Relaxed surfaces of Ag3Sn (Pmmn)

Miller indices refer to the conventional cell with roughly a = 4.8 Å, b = 6.0 Å, c = 5.2 Å. A slab's termination, or an adsorbate's site, needn't be the most stable one. Unless it was free, the lattice is the bulk crystal's, which may come from another functional.

A (100) slab with H added as an adsorbate (Ag12HSn4), relaxed in RPBE with the first 8 atoms held:
17
Lattice="5.2999 0 0 0 6.1739 0 0 0 21.8334" pbc="T T F"
Ag 1.764 0.008 5.938
Sn 4.397 1.543 5.929
Ag 1.764 3.079 5.938
Ag 4.359 4.63 5.943
Sn 0.904 4.63 8.34
Ag 3.536 0.046 8.453
Ag 0.871 1.543 8.462
Ag 3.536 3.041 8.453
Sn 4.424 1.543 10.823
Ag 1.781 3.104 10.911
Ag 1.781 6.156 10.911
Ag 4.43 4.63 10.971
Ag 3.493 0.011 13.441
Ag 0.869 1.542 13.395
Ag 3.492 3.073 13.441
Sn 0.99 4.629 13.366
H 4.4 1.542 14.199

A (100) slab with H added as an adsorbate (Ag12HSn4), relaxed in RPBE with the first 8 atoms held:
17
Lattice="5.2999 0 0 0 6.1739 0 0 0 21.8334" pbc="T T F"
Ag 1.764 0.008 5.938
Sn 4.397 1.543 5.929
Ag 1.764 3.079 5.938
Ag 4.359 4.63 5.943
Sn 0.904 4.63 8.34
Ag 3.536 0.046 8.453
Ag 0.871 1.543 8.462
Ag 3.536 3.041 8.453
Ag 1.789 3.123 10.874
Ag 4.393 4.63 10.897
Ag 1.789 6.138 10.874
Sn 4.489 1.543 10.963
Sn 0.881 4.63 13.347
Ag 1.038 1.543 13.404
Ag 3.608 3.115 13.488
Ag 3.608 6.146 13.488
H 2.79 1.543 14.25

A (100) slab with H added as an adsorbate (Ag12HSn4), relaxed in RPBE with the first 8 atoms held:
17
Lattice="5.2999 0 0 0 6.1739 0 0 0 21.8334" pbc="T T F"
Ag 1.764 0.008 5.938
Sn 4.397 1.543 5.929
Ag 1.764 3.079 5.938
Ag 4.359 4.63 5.943
Sn 0.904 4.63 8.34
Ag 3.536 0.046 8.453
Ag 0.871 1.543 8.462
Ag 3.536 3.041 8.453
Ag 4.407 4.63 10.793
Ag 1.796 3.107 10.891
Ag 1.796 6.154 10.891
Sn 4.454 1.543 10.951
Ag 0.993 1.543 13.336
Ag 3.586 3.13 13.314
Ag 3.586 6.131 13.314
Sn 0.92 4.63 13.726
H 1.088 4.63 15.5

A (100) slab with Cl added as an adsorbate (Ag12ClSn4), relaxed in RPBE with the first 8 atoms held:
17
Lattice="5.2999 0 0 0 6.1739 0 0 0 21.8334" pbc="T T F"
Ag 1.764 0.008 5.938
Sn 4.397 1.543 5.929
Ag 1.764 3.079 5.938
Ag 4.359 4.63 5.943
Sn 0.904 4.63 8.34
Ag 3.536 0.046 8.453
Ag 0.871 1.543 8.462
Ag 3.536 3.041 8.453
Sn 4.428 1.543 10.875
Ag 1.779 3.113 10.889
Ag 4.428 4.63 10.924
Ag 1.779 6.148 10.889
Ag 0.996 1.543 13.311
Sn 0.941 4.63 13.347
Ag 3.49 3.159 13.385
Ag 3.49 6.102 13.385
Cl 4.433 1.543 15.28

A (100) slab with Cl added as an adsorbate (Ag12ClSn4), relaxed in RPBE with the first 8 atoms held:
17
Lattice="5.2999 0 0 0 6.1739 0 0 0 21.8334" pbc="T T F"
Ag 1.764 0.008 5.938
Sn 4.397 1.543 5.929
Ag 1.764 3.079 5.938
Ag 4.359 4.63 5.943
Sn 0.904 4.63 8.34
Ag 3.536 0.046 8.453
Ag 0.871 1.543 8.462
Ag 3.536 3.041 8.453
Ag 1.781 3.117 10.899
Ag 4.399 4.631 10.866
Ag 1.781 6.142 10.899
Sn 4.457 1.544 10.973
Ag 0.905 1.545 13.354
Ag 3.605 3.16 13.418
Sn 0.891 4.63 13.36
Ag 3.609 6.1 13.42
Cl 2.681 1.538 15.365
